Relaxed structures from a DFT study of B on Si's site at the Si core of the basal 90° Shockley partial in SiC (P63mc)

They can include metastable forms and reference structures, such as a clean host or a free molecule. Learned potentials proposed many of the starting structures, and made any amorphous part.

The defect in the dipole's cell (BC448Si447, net moment 1 μB), relaxed in r2SCAN:
896
Lattice="19.5527 -20.1928 -1.5565 17.7566 20.1928 1.5522 0 0 12.3107" pbc="T T T"
Si 8.975 -2.387 -0.185
C 8.89 -5.505 -0.063
C 17.574 -17.965 -0.015
Si 19.367 -17.342 -0.01
C 19.453 -15.448 -0.011
Si 15.936 -14.795 -0.012
Si 21.242 -14.823 -0.012
C 15.968 -12.905 -0.012
C 21.283 -12.92 -0.013
Si 14.204 -12.275 -0.012
Si 19.512 -12.286 -0.012
Si 24.853 -12.308 -0.02
C 14.204 -10.402 -0.013
C 19.521 -10.394 -0.011
C 24.865 -10.396 -0.014
Si 12.428 -9.792 -0.014
Si 17.743 -9.764 -0.011
Si 23.084 -9.753 -0.012
Si 28.433 -9.759 -0.015
C 12.412 -7.918 -0.019
C 17.722 -7.871 -0.01
C 23.077 -7.842 -0.008
C 28.442 -7.83 -0.008
Si 8.883 -7.355 -0.035
Si 14.171 -7.283 -0.012
Si 19.491 -7.238 -0.008
Si 24.858 -7.195 -0.007
Si 30.233 -7.204 -0.016
C 14.131 -5.406 -0.008
C 19.438 -5.349 -0.006
C 24.831 -5.283 0
C 30.258 -5.284 -0.019
Si 10.645 -4.888 -0.019
Si 5.409 -4.813 -0.021
Si 15.876 -4.748 -0.006
Si 21.203 -4.702 -0.006
Si 32.079 -4.688 -0.011
Si 26.618 -4.618 0.032
C 10.653 -3.057 -0.009
C 5.49 -2.927 -0.019
C 15.775 -2.857 0.002
C 21.088 -2.808 -0.008
C 32.158 -2.781 -0.017
Si 13.99 -2.254 0.004
Si 3.789 -2.238 0.01
Si 19.27 -2.197 -0.003
Si 24.664 -2.077 0.045
Si 30.368 -2.107 -0.029
C 13.787 -0.366 0.028
C 19.063 -0.312 0
C 36.007 -0.303 -0.006
C 26.568 -2.687 0.092
C 4.054 -0.346 0.071
C 24.352 -0.189 0.088
Si 5.932 0.243 0.122
Si 11.993 0.228 0.071
Si 27.16 0.556 0.316
Si 9.407 0.204 1.202
C 8.072 -3.029 1.362
C 8.968 2.096 1.413
C 20.229 -17.98 1.532
Si 22.038 -17.362 1.536
C 22.118 -15.465 1.529
C 16.803 -15.433 1.526
Si 18.582 -14.808 1.526
Si 23.919 -14.85 1.522
C 13.324 -12.883 1.527
C 18.622 -12.911 1.526
C 23.953 -12.938 1.521
Si 16.855 -12.281 1.526
Si 22.178 -12.293 1.525
C 11.548 -10.414 1.525
C 16.86 -10.397 1.527
C 22.191 -10.392 1.527
C 27.54 -10.407 1.523
Si 9.772 -9.81 1.523
Si 15.084 -9.776 1.526
Si 20.409 -9.759 1.528
Si 25.76 -9.752 1.526
C 9.765 -7.945 1.511
C 15.064 -7.893 1.526
C 20.392 -7.86 1.53
C 25.762 -7.83 1.531
Si 11.53 -7.326 1.525
Si 16.825 -7.255 1.529
Si 22.168 -7.222 1.531
Si 27.548 -7.186 1.535
C 6.257 -5.458 1.515
C 11.509 -5.465 1.529
C 16.774 -5.37 1.532
C 22.121 -5.327 1.533
C 27.555 -5.267 1.548
Si 8.03 -4.878 1.457
Si 13.242 -4.787 1.53
Si 18.528 -4.724 1.533
Si 23.894 -4.669 1.536
Si 29.379 -4.651 1.533
C 2.888 -2.871 1.541
C 13.169 -2.896 1.542
C 18.414 -2.832 1.536
C 23.777 -2.777 1.537
C 29.443 -2.748 1.533
Si 6.373 -2.359 1.526
Si 11.397 -2.311 1.526
Si 16.613 -2.216 1.543
Si 21.943 -2.173 1.535
Si 33.112 -2.173 1.526
C 21.7 -0.293 1.533
C 33.352 -0.28 1.499
Si 19.902 0.328 1.541
Si 35.156 0.337 1.523
Si 29.889 0.406 1.511
B 24.865 0.581 1.47
C 19.729 2.22 1.543
C 24.919 2.226 1.544
Si 5.181 2.797 1.544
Si 10.754 2.757 1.515
Si 16.156 2.821 1.546
Si 21.473 2.865 1.542
Si 31.85 2.894 1.541
C 5.248 4.698 1.535
C 10.688 4.66 1.531
C 16.069 4.712 1.543
C 21.397 4.749 1.545
C 31.916 4.779 1.541
Si 7.056 5.309 1.508
Si 12.47 5.316 1.539
Si 17.839 5.355 1.543
Si 28.415 5.443 1.547
C 7.077 7.231 1.527
C 12.444 7.227 1.541
C 17.798 7.25 1.543
C 23.12 7.275 1.546
C 28.42 7.311 1.542
Si 10.655 7.855 1.538
Si 16.013 7.87 1.543
Si 21.343 7.883 1.544
Si 26.649 7.911 1.547
C 10.658 9.774 1.542
C 16.007 9.765 1.544
C 21.33 9.762 1.542
C 26.643 9.772 1.538
Si 14.229 10.403 1.544
Si 19.559 10.394 1.543
Si 24.867 10.38 1.54
C 24.866 12.248 1.535
C 14.251 12.31 1.547
C 19.572 12.286 1.544
Si 16.04 12.93 1.546
Si 21.348 12.897 1.542
C 16.095 14.825 1.549
C 21.389 14.78 1.543
Si 17.891 15.45 1.549
Si 27.641 -2.097 1.603
C 11.157 -0.421 1.593
C 1.342 -0.317 1.55
C 16.396 -0.331 1.559
Si 3.151 0.303 1.567
Si 14.574 0.285 1.583
C 3.352 2.195 1.55
C 14.384 2.178 1.55
C 30.069 2.292 1.554
Si 26.639 2.944 1.609
C 26.653 4.812 1.571
Si 23.15 5.393 1.55
C 18.003 17.346 1.555
Si 16.254 17.995 1.552
C 28.059 -0.225 1.719
C 6.745 -0.523 1.758
C 8.278 -0.527 2.471
Si 8.809 -2.358 2.905
C 24.448 -0.179 2.906
Si 8.883 -7.342 3.045
C 8.879 -5.481 3.02
Si 10.618 -4.832 3.049
Si 24.686 -2.077 3.022
C 30.788 -0.247 2.998
Si 22.572 0.363 3.04
Si 32.545 0.361 3.044
Si 7.942 2.72 2.972
C 7.954 4.643 3.026
C 17.569 -17.964 3.063
Si 19.363 -17.341 3.068
C 19.45 -15.447 3.066
Si 15.947 -14.782 3.066
Si 21.24 -14.821 3.066
C 15.975 -12.897 3.066
C 21.281 -12.919 3.064
Si 14.207 -12.277 3.067
Si 19.51 -12.286 3.066
Si 24.855 -12.31 3.058
C 14.206 -10.404 3.066
C 19.52 -10.394 3.067
C 24.867 -10.397 3.064
Si 12.431 -9.796 3.063
Si 17.742 -9.765 3.067
Si 23.084 -9.754 3.066
Si 28.433 -9.759 3.065
C 12.418 -7.928 3.059
C 17.72 -7.873 3.068
C 23.077 -7.842 3.069
C 28.441 -7.829 3.074
Si 14.173 -7.284 3.063
Si 19.49 -7.239 3.069
Si 24.858 -7.196 3.069
Si 30.233 -7.204 3.075
C 14.134 -5.406 3.065
C 19.436 -5.35 3.072
C 24.832 -5.286 3.07
C 30.26 -5.286 3.083
Si 5.409 -4.819 3.065
Si 15.875 -4.746 3.071
Si 21.201 -4.704 3.072
Si 32.085 -4.695 3.074
Si 26.619 -4.617 3.076
C 5.496 -2.941 3.073
C 10.576 -2.937 3.057
C 15.772 -2.852 3.079
C 21.082 -2.813 3.073
C 32.176 -2.799 3.077
C 26.569 -2.687 3.076
Si 3.784 -2.248 3.08
Si 13.981 -2.248 3.086
Si 19.267 -2.198 3.076
Si 30.403 -2.113 3.068
C 13.702 -0.366 3.141
C 3.972 -0.35 3.11
C 19.051 -0.314 3.073
C 35.996 -0.302 3.073
Si 5.766 0.24 3.146
Si 0.501 0.321 3.092
Si 17.252 0.311 3.087
C 6.068 2.131 3.067
C 11.663 2.12 3.086
C 17.073 2.204 3.083
C 22.356 2.246 3.081
C 32.701 2.255 3.073
Si 13.455 2.782 3.09
Si 18.828 2.843 3.08
Si 24.087 2.892 3.085
Si 34.479 2.87 3.074
Si 29.27 3 3.094
C 13.378 4.681 3.081
C 18.742 4.73 3.081
C 24.037 4.775 3.089
C 29.297 4.849 3.082
Si 9.759 5.28 3.065
Si 15.158 5.335 3.083
Si 20.502 5.372 3.082
Si 25.782 5.432 3.103
Si 31.066 5.436 3.08
C 9.758 7.209 3.075
C 15.122 7.239 3.082
C 20.463 7.261 3.082
C 25.77 7.302 3.088
Si 7.978 7.864 3.07
Si 13.333 7.861 3.082
Si 18.684 7.877 3.082
Si 23.995 7.898 3.084
Si 29.307 7.914 3.08
C 13.332 9.768 3.083
C 18.672 9.764 3.082
C 23.984 9.765 3.079
Si 11.553 10.42 3.081
Si 16.899 10.399 3.083
Si 22.212 10.387 3.081
C 11.568 12.345 3.085
C 16.919 12.297 3.084
C 22.217 12.268 3.08
Si 18.7 12.917 3.084
Si 23.99 12.866 3.073
Si 13.366 12.952 3.084
C 18.753 14.807 3.086
C 13.41 14.853 3.085
Si 20.539 15.427 3.084
Si 15.22 15.468 3.087
C 15.324 17.367 3.088
Si 18.91 17.979 3.094
Si 11.823 0.22 3.188
C 27.526 2.376 3.153
Si 27.85 0.569 3.447
Si 8.34 0.213 4.293
C 8.058 -3.008 4.496
Si 29.953 0.538 4.468
C 8.796 2.082 4.503
C 20.227 -17.978 4.606
Si 22.035 -17.358 4.61
C 22.117 -15.463 4.603
C 16.802 -15.434 4.605
Si 18.582 -14.809 4.606
Si 23.918 -14.848 4.597
C 13.322 -12.89 4.606
C 18.622 -12.912 4.606
C 23.953 -12.937 4.597
Si 16.856 -12.28 4.606
Si 22.178 -12.293 4.602
C 11.549 -10.411 4.603
C 16.86 -10.397 4.606
C 22.191 -10.392 4.605
C 27.538 -10.408 4.6
Si 9.772 -9.81 4.598
Si 15.084 -9.774 4.605
Si 20.41 -9.758 4.606
Si 25.76 -9.751 4.604
C 9.766 -7.947 4.583
C 15.063 -7.89 4.604
C 20.395 -7.856 4.608
C 25.76 -7.827 4.609
Si 11.528 -7.324 4.589
Si 16.825 -7.255 4.607
Si 22.172 -7.217 4.608
Si 27.543 -7.176 4.613
C 6.257 -5.464 4.597
C 11.508 -5.459 4.582
C 16.773 -5.37 4.61
C 22.129 -5.318 4.609
C 27.533 -5.242 4.626
Si 8.021 -4.869 4.556
Si 13.249 -4.798 4.604
Si 18.528 -4.724 4.611
Si 23.907 -4.654 4.602
Si 29.336 -4.604 4.609
C 2.89 -2.865 4.621
C 13.184 -2.918 4.614
C 18.414 -2.832 4.615
C 23.817 -2.744 4.588
C 29.334 -2.63 4.605
Si 11.416 -2.365 4.627
Si 6.377 -2.3 4.609
Si 16.614 -2.216 4.619
Si 21.956 -2.166 4.602
Si 33.123 -2.174 4.607
C 1.357 -0.317 4.64
C 16.41 -0.33 4.625
C 21.703 -0.289 4.577
C 33.347 -0.281 4.599
Si 14.599 0.287 4.641
Si 19.9 0.329 4.601
Si 35.151 0.338 4.613
Si 25.112 0.395 4.561
C 3.366 2.189 4.634
C 14.4 2.18 4.624
C 19.723 2.22 4.617
C 24.96 2.288 4.635
C 30.136 2.387 4.619
Si 10.684 2.684 4.599
Si 5.201 2.783 4.627
Si 16.164 2.824 4.622
Si 21.466 2.864 4.615
Si 31.886 2.935 4.616
C 10.655 4.62 4.611
C 5.255 4.688 4.615
C 16.073 4.714 4.62
C 21.395 4.749 4.62
C 26.663 4.833 4.649
C 31.937 4.808 4.617
Si 7.063 5.295 4.588
Si 12.453 5.296 4.617
Si 17.842 5.356 4.62
Si 23.145 5.403 4.62
Si 28.424 5.447 4.631
C 7.08 7.223 4.604
C 12.436 7.216 4.618
C 17.8 7.251 4.621
C 23.117 7.281 4.62
C 28.425 7.314 4.623
Si 10.653 7.855 4.615
Si 16.015 7.87 4.62
Si 21.342 7.886 4.62
Si 26.65 7.91 4.624
C 10.657 9.774 4.619
C 16.007 9.765 4.621
C 21.328 9.764 4.62
C 26.643 9.771 4.615
Si 14.23 10.405 4.621
Si 19.558 10.395 4.621
Si 24.868 10.382 4.616
C 14.251 12.313 4.623
C 19.571 12.285 4.622
C 24.867 12.253 4.612
Si 16.04 12.931 4.623
Si 21.346 12.896 4.62
C 16.094 14.826 4.625
C 21.388 14.778 4.621
Si 17.891 15.451 4.626
C 18.001 17.35 4.632
Si 16.25 17.995 4.629
Si 27.376 -2.064 4.67
C 6.594 -0.403 4.688
Si 3.178 0.298 4.666
Si 26.666 2.974 4.677
C 11.027 -0.535 4.837
C 26.883 -0.235 4.797
C 9.484 -0.555 5.513
Si 8.975 -2.387 5.97
C 17.576 -17.964 6.14
Si 19.368 -17.341 6.145
C 19.453 -15.448 6.144
Si 15.938 -14.794 6.143
Si 21.242 -14.822 6.144
C 15.969 -12.904 6.144
C 21.283 -12.919 6.142
Si 14.205 -12.274 6.143
Si 19.512 -12.286 6.143
Si 24.853 -12.308 6.136
C 14.204 -10.401 6.143
C 19.521 -10.394 6.144
C 24.865 -10.395 6.142
Si 12.429 -9.79 6.141
Si 17.743 -9.764 6.144
Si 23.084 -9.752 6.144
Si 28.433 -9.759 6.14
C 12.412 -7.917 6.136
C 17.722 -7.871 6.145
C 23.076 -7.84 6.147
C 28.441 -7.83 6.147
Si 8.883 -7.355 6.12
Si 14.172 -7.282 6.143
Si 19.491 -7.238 6.147
Si 24.857 -7.192 6.147
Si 30.234 -7.205 6.139
C 8.89 -5.505 6.092
C 14.131 -5.405 6.147
C 19.439 -5.348 6.149
C 30.259 -5.288 6.134
Si 10.645 -4.888 6.136
Si 5.409 -4.813 6.134
Si 21.204 -4.701 6.148
Si 32.08 -4.689 6.144
C 10.653 -3.057 6.147
C 5.49 -2.927 6.136
C 21.092 -2.806 6.146
C 32.161 -2.783 6.138
Si 30.372 -2.108 6.125
C 24.237 -0.254 6.092
C 36.005 -0.303 6.146
C 30.636 -0.217 6.074
Si 22.494 0.353 6.129
Si 32.49 0.372 6.121
C 11.691 2.121 6.142
Si 7.953 2.723 6.09
C 7.958 4.646 6.126
Si 9.759 5.283 6.145
Si 7.978 7.864 6.147
C 24.828 -5.277 6.152
Si 15.876 -4.747 6.15
Si 26.618 -4.615 6.186
C 15.777 -2.856 6.158
C 26.564 -2.682 6.246
Si 13.991 -2.254 6.16
Si 3.789 -2.239 6.166
Si 19.271 -2.195 6.152
Si 24.643 -2.106 6.164
C 13.789 -0.366 6.184
C 4.053 -0.346 6.226
C 19.064 -0.311 6.155
Si 11.994 0.228 6.227
Si 0.495 0.323 6.165
Si 17.248 0.311 6.167
C 6.098 2.141 6.183
C 17.071 2.204 6.163
C 22.346 2.247 6.152
C 32.695 2.256 6.153
C 27.513 2.353 6.226
Si 13.468 2.794 6.154
Si 18.829 2.84 6.159
Si 24.066 2.933 6.152
Si 29.265 2.946 6.174
Si 34.478 2.868 6.156
C 13.383 4.688 6.156
C 18.743 4.728 6.16
C 24.028 4.801 6.157
C 29.292 4.819 6.167
Si 15.162 5.338 6.157
Si 20.503 5.371 6.16
Si 25.781 5.442 6.179
Si 31.062 5.425 6.158
C 9.759 7.212 6.152
C 15.124 7.24 6.158
C 20.465 7.26 6.16
C 25.769 7.308 6.166
Si 13.335 7.86 6.156
Si 18.684 7.877 6.16
Si 23.993 7.899 6.161
Si 29.31 7.92 6.159
C 13.334 9.766 6.158
C 18.672 9.764 6.16
C 23.983 9.766 6.156
Si 11.555 10.415 6.159
Si 16.899 10.399 6.16
Si 22.211 10.388 6.158
C 11.574 12.334 6.163
C 16.918 12.298 6.162
C 22.217 12.268 6.158
Si 13.368 12.949 6.164
Si 18.7 12.918 6.161
Si 23.991 12.864 6.152
C 13.416 14.849 6.166
C 18.753 14.809 6.164
Si 20.539 15.429 6.163
Si 15.223 15.467 6.165
C 15.331 17.365 6.168
Si 18.912 17.98 6.174
Si 5.932 0.243 6.278
Si 27.162 0.536 6.522
Si 9.407 0.204 7.357
C 8.072 -3.029 7.518
Si 8.03 -4.878 7.612
Si 25.077 0.538 7.56
C 8.968 2.096 7.568
C 20.229 -17.979 7.688
Si 22.038 -17.362 7.691
C 22.118 -15.465 7.684
C 16.804 -15.432 7.682
Si 18.583 -14.807 7.682
Si 23.919 -14.85 7.677
C 13.325 -12.882 7.682
C 18.622 -12.911 7.682
C 23.953 -12.937 7.677
Si 16.856 -12.28 7.682
Si 22.178 -12.293 7.681
C 11.549 -10.411 7.681
C 16.86 -10.397 7.682
C 22.191 -10.392 7.683
C 27.539 -10.406 7.678
Si 9.772 -9.809 7.679
Si 15.084 -9.776 7.682
Si 20.409 -9.759 7.684
Si 25.76 -9.75 7.681
C 9.765 -7.944 7.667
C 15.064 -7.892 7.681
C 20.393 -7.859 7.686
C 25.761 -7.826 7.686
Si 11.53 -7.326 7.681
Si 16.826 -7.255 7.685
Si 22.168 -7.22 7.686
Si 27.548 -7.185 7.69
C 6.257 -5.457 7.671
C 11.51 -5.465 7.685
C 16.775 -5.369 7.688
C 22.121 -5.325 7.689
C 27.556 -5.265 7.702
Si 13.243 -4.787 7.685
Si 18.53 -4.723 7.689
Si 23.894 -4.667 7.691
Si 29.383 -4.655 7.688
C 2.887 -2.871 7.696
C 13.169 -2.896 7.698
C 18.419 -2.83 7.693
C 23.78 -2.772 7.694
C 29.453 -2.758 7.688
Si 6.373 -2.359 7.681
Si 11.397 -2.311 7.682
Si 16.615 -2.216 7.699
Si 21.944 -2.17 7.692
Si 33.115 -2.173 7.681
C 11.157 -0.421 7.748
C 1.341 -0.316 7.705
C 16.401 -0.33 7.717
C 21.701 -0.289 7.691
C 33.356 -0.28 7.653
Si 3.15 0.303 7.722
Si 14.576 0.285 7.74
Si 19.902 0.33 7.699
Si 35.157 0.337 7.678
Si 29.923 0.394 7.675
C 3.351 2.195 7.706
C 14.385 2.178 7.706
C 19.728 2.221 7.699
C 30.081 2.288 7.711
C 24.91 2.388 7.705
Si 5.181 2.797 7.699
Si 10.754 2.758 7.671
Si 16.158 2.821 7.702
Si 21.471 2.865 7.696
Si 31.856 2.894 7.697
C 5.248 4.698 7.69
C 10.688 4.66 7.686
C 16.07 4.712 7.699
C 21.397 4.749 7.701
C 26.665 4.847 7.727
C 31.92 4.78 7.697
Si 7.056 5.309 7.664
Si 12.47 5.316 7.695
Si 17.841 5.354 7.699
Si 23.147 5.403 7.705
Si 28.425 5.458 7.701
C 7.077 7.231 7.682
C 12.444 7.227 7.696
C 17.799 7.25 7.699
C 23.119 7.281 7.702
C 28.426 7.322 7.697
Si 10.655 7.855 7.693
Si 16.014 7.869 7.698
Si 21.342 7.886 7.699
Si 26.65 7.915 7.702
C 10.658 9.774 7.697
C 16.007 9.765 7.699
C 21.329 9.764 7.698
C 26.643 9.775 7.693
Si 14.229 10.402 7.699
Si 19.558 10.395 7.699
Si 24.866 10.38 7.695
C 24.865 12.248 7.69
C 14.251 12.309 7.702
C 19.572 12.286 7.7
Si 16.04 12.93 7.701
Si 21.347 12.897 7.697
C 16.095 14.824 7.704
C 21.389 14.78 7.698
Si 17.891 15.45 7.704
C 18.002 17.347 7.71
Si 16.253 17.995 7.706
Si 27.66 -2.093 7.761
Si 26.66 2.992 7.753
C 6.745 -0.523 7.913
C 28.154 -0.239 7.888
C 8.278 -0.527 8.626
Si 8.809 -2.358 9.061
Si 7.942 2.72 9.127
C 17.571 -17.964 9.22
Si 19.364 -17.34 9.224
C 19.45 -15.447 9.222
Si 15.947 -14.781 9.221
Si 21.24 -14.821 9.221
C 15.976 -12.897 9.222
C 21.281 -12.919 9.22
Si 14.207 -12.277 9.223
Si 19.51 -12.286 9.222
Si 24.855 -12.309 9.213
C 14.206 -10.404 9.222
C 19.52 -10.394 9.223
C 24.867 -10.396 9.219
Si 12.431 -9.796 9.22
Si 17.742 -9.765 9.222
Si 23.085 -9.753 9.222
Si 28.432 -9.758 9.22
C 12.418 -7.928 9.215
C 17.721 -7.872 9.224
C 23.077 -7.841 9.224
C 28.441 -7.829 9.229
Si 8.882 -7.342 9.201
Si 14.174 -7.284 9.219
Si 19.491 -7.238 9.225
Si 24.858 -7.192 9.226
Si 30.234 -7.205 9.231
C 8.879 -5.481 9.175
C 14.134 -5.406 9.22
C 19.438 -5.348 9.228
C 24.831 -5.279 9.229
C 30.262 -5.288 9.239
Si 5.409 -4.819 9.22
Si 10.618 -4.832 9.205
Si 15.876 -4.746 9.227
Si 21.204 -4.702 9.229
Si 32.086 -4.697 9.229
Si 26.621 -4.618 9.231
C 5.495 -2.941 9.228
C 10.575 -2.937 9.212
C 15.773 -2.852 9.234
C 21.089 -2.809 9.234
C 32.18 -2.801 9.233
C 26.573 -2.686 9.234
Si 3.784 -2.248 9.235
Si 13.982 -2.248 9.241
Si 19.271 -2.197 9.235
Si 24.685 -2.11 9.208
Si 30.41 -2.112 9.224
C 19.064 -0.313 9.238
C 35.996 -0.301 9.23
C 24.413 -0.23 9.174
C 30.815 -0.249 9.167
Si 0.501 0.322 9.248
Si 17.258 0.312 9.246
Si 22.564 0.363 9.211
Si 32.559 0.361 9.205
C 6.068 2.131 9.222
C 11.664 2.12 9.242
C 17.075 2.204 9.24
C 22.356 2.248 9.238
C 32.707 2.256 9.23
Si 13.455 2.782 9.245
Si 18.83 2.842 9.237
Si 34.482 2.872 9.23
Si 29.275 3 9.244
C 7.954 4.643 9.181
C 13.378 4.681 9.236
C 18.744 4.729 9.238
C 29.299 4.851 9.236
Si 9.759 5.28 9.22
Si 15.159 5.335 9.238
Si 20.504 5.372 9.239
Si 31.069 5.437 9.235
C 9.758 7.209 9.23
C 15.123 7.239 9.237
C 20.465 7.261 9.238
C 25.77 7.31 9.245
Si 7.978 7.865 9.225
Si 13.334 7.861 9.237
Si 18.685 7.877 9.237
Si 23.993 7.9 9.242
Si 29.31 7.919 9.236
C 13.332 9.768 9.238
C 18.673 9.764 9.237
C 23.983 9.767 9.235
Si 11.553 10.42 9.237
Si 16.899 10.399 9.238
Si 22.211 10.388 9.236
C 11.568 12.344 9.24
C 16.918 12.297 9.24
C 22.217 12.269 9.235
Si 18.7 12.917 9.239
Si 23.99 12.866 9.229
Si 13.366 12.951 9.239
C 18.753 14.808 9.242
C 13.411 14.852 9.24
Si 20.538 15.427 9.24
Si 15.221 15.467 9.242
C 15.326 17.366 9.243
Si 18.91 17.979 9.249
C 13.703 -0.366 9.296
C 3.971 -0.35 9.265
Si 5.765 0.24 9.301
Si 11.823 0.22 9.343
C 27.525 2.378 9.299
Si 24.07 2.931 9.254
C 24.031 4.801 9.255
Si 25.781 5.445 9.26
Si 27.871 0.566 9.589
Si 8.34 0.213 10.448
Si 29.964 0.541 10.623
C 9.766 -7.947 10.739
Si 11.528 -7.324 10.745
C 11.508 -5.459 10.737
Si 8.021 -4.869 10.711
C 8.058 -3.008 10.651
C 8.796 2.082 10.658
Si 7.063 5.295 10.743
C 20.228 -17.978 10.762
Si 22.035 -17.358 10.765
C 22.118 -15.463 10.758
C 16.801 -15.434 10.76
Si 18.582 -14.809 10.762
Si 23.918 -14.848 10.752
C 13.32 -12.891 10.761
C 18.622 -12.912 10.761
C 23.953 -12.937 10.752
Si 16.856 -12.28 10.762
Si 22.178 -12.293 10.758
C 11.549 -10.414 10.759
C 16.86 -10.397 10.762
C 22.191 -10.392 10.76
C 27.538 -10.408 10.755
Si 9.772 -9.811 10.754
Si 15.084 -9.774 10.76
Si 20.41 -9.758 10.761
Si 25.76 -9.751 10.759
C 15.063 -7.89 10.76
C 20.395 -7.856 10.763
C 25.76 -7.827 10.764
Si 16.825 -7.255 10.762
Si 22.173 -7.216 10.764
Si 27.544 -7.177 10.769
C 6.257 -5.464 10.752
C 16.773 -5.37 10.765
C 22.131 -5.316 10.767
C 27.534 -5.243 10.781
Si 13.249 -4.798 10.759
Si 18.528 -4.724 10.767
Si 23.909 -4.651 10.773
Si 29.337 -4.605 10.764
C 2.89 -2.866 10.776
C 13.183 -2.918 10.769
C 18.414 -2.832 10.771
C 23.824 -2.737 10.777
C 29.335 -2.63 10.759
Si 11.416 -2.365 10.782
Si 6.376 -2.299 10.764
Si 16.614 -2.217 10.774
Si 21.963 -2.167 10.769
Si 33.124 -2.174 10.764
Si 27.38 -2.071 10.828
C 6.594 -0.403 10.843
C 1.357 -0.317 10.796
C 16.41 -0.331 10.781
C 21.737 -0.287 10.76
C 33.353 -0.281 10.762
Si 3.178 0.298 10.822
Si 14.6 0.287 10.797
Si 19.915 0.33 10.771
Si 35.154 0.338 10.772
Si 25.116 0.403 10.786
C 3.366 2.189 10.789
C 14.4 2.18 10.779
C 19.727 2.22 10.776
C 24.959 2.291 10.78
C 30.136 2.391 10.774
Si 10.684 2.685 10.754
Si 5.201 2.783 10.783
Si 16.165 2.824 10.777
Si 21.47 2.863 10.778
Si 31.888 2.937 10.771
Si 26.663 2.98 10.819
C 10.655 4.62 10.766
C 5.255 4.688 10.771
C 16.074 4.714 10.776
C 21.396 4.748 10.779
C 26.662 4.835 10.801
C 31.938 4.809 10.773
Si 12.453 5.296 10.772
Si 17.842 5.356 10.776
Si 23.145 5.404 10.788
Si 28.424 5.448 10.783
C 7.08 7.223 10.76
C 12.436 7.216 10.773
C 17.8 7.251 10.776
C 23.117 7.282 10.782
C 28.425 7.315 10.777
Si 10.653 7.856 10.77
Si 16.015 7.87 10.775
Si 21.342 7.886 10.778
Si 26.65 7.911 10.782
C 10.657 9.774 10.774
C 16.007 9.765 10.776
C 21.328 9.764 10.775
C 26.643 9.772 10.772
Si 14.23 10.405 10.776
Si 19.558 10.395 10.776
Si 24.868 10.382 10.772
C 14.251 12.312 10.778
C 19.571 12.285 10.777
C 24.867 12.253 10.767
Si 16.04 12.931 10.779
Si 21.346 12.896 10.775
C 16.094 14.825 10.78
C 21.388 14.778 10.777
Si 17.891 15.451 10.781
C 18.002 17.35 10.787
Si 16.251 17.995 10.784
C 26.887 -0.237 10.942
C 11.026 -0.535 10.992
C 9.484 -0.555 11.668
C 30.624 -0.214 12.235
Si 7.953 2.723 12.246
Si 0.496 0.323 12.322
Si 17.247 0.311 12.323
Si 22.541 0.362 12.321
Si 32.487 0.372 12.28
C 6.098 2.141 12.339
C 11.69 2.121 12.297
C 17.072 2.204 12.319
C 22.353 2.247 12.313
C 32.692 2.257 12.309
Si 13.467 2.794 12.309
Si 18.829 2.84 12.316
Si 24.085 2.899 12.324
Si 29.262 2.948 12.325
Si 34.477 2.868 12.312
C 7.958 4.646 12.281
C 13.383 4.688 12.311
C 18.742 4.728 12.316
C 24.035 4.779 12.323
C 29.287 4.817 12.321
Si 9.759 5.283 12.3
Si 15.161 5.338 12.312
Si 20.502 5.371 12.317
Si 25.781 5.432 12.338
Si 31.059 5.424 12.314
C 9.759 7.212 12.308
C 15.124 7.24 12.314
C 20.464 7.26 12.316
C 25.77 7.301 12.323
Si 7.978 7.864 12.302
Si 13.335 7.86 12.311
Si 18.684 7.877 12.316
Si 23.995 7.898 12.319
Si 29.307 7.916 12.315
C 13.334 9.766 12.313
C 18.672 9.764 12.315
C 23.984 9.765 12.312
Si 11.555 10.415 12.314
Si 16.899 10.399 12.316
Si 22.212 10.387 12.314
C 11.574 12.334 12.319
C 16.918 12.298 12.317
C 22.217 12.268 12.313
Si 13.368 12.949 12.319
Si 18.7 12.918 12.317
Si 23.991 12.864 12.308
C 13.416 14.849 12.323
C 18.753 14.809 12.319
Si 20.539 15.429 12.318
Si 15.223 15.467 12.321
C 15.332 17.365 12.324
Si 18.912 17.98 12.33
C 27.502 2.35 12.372
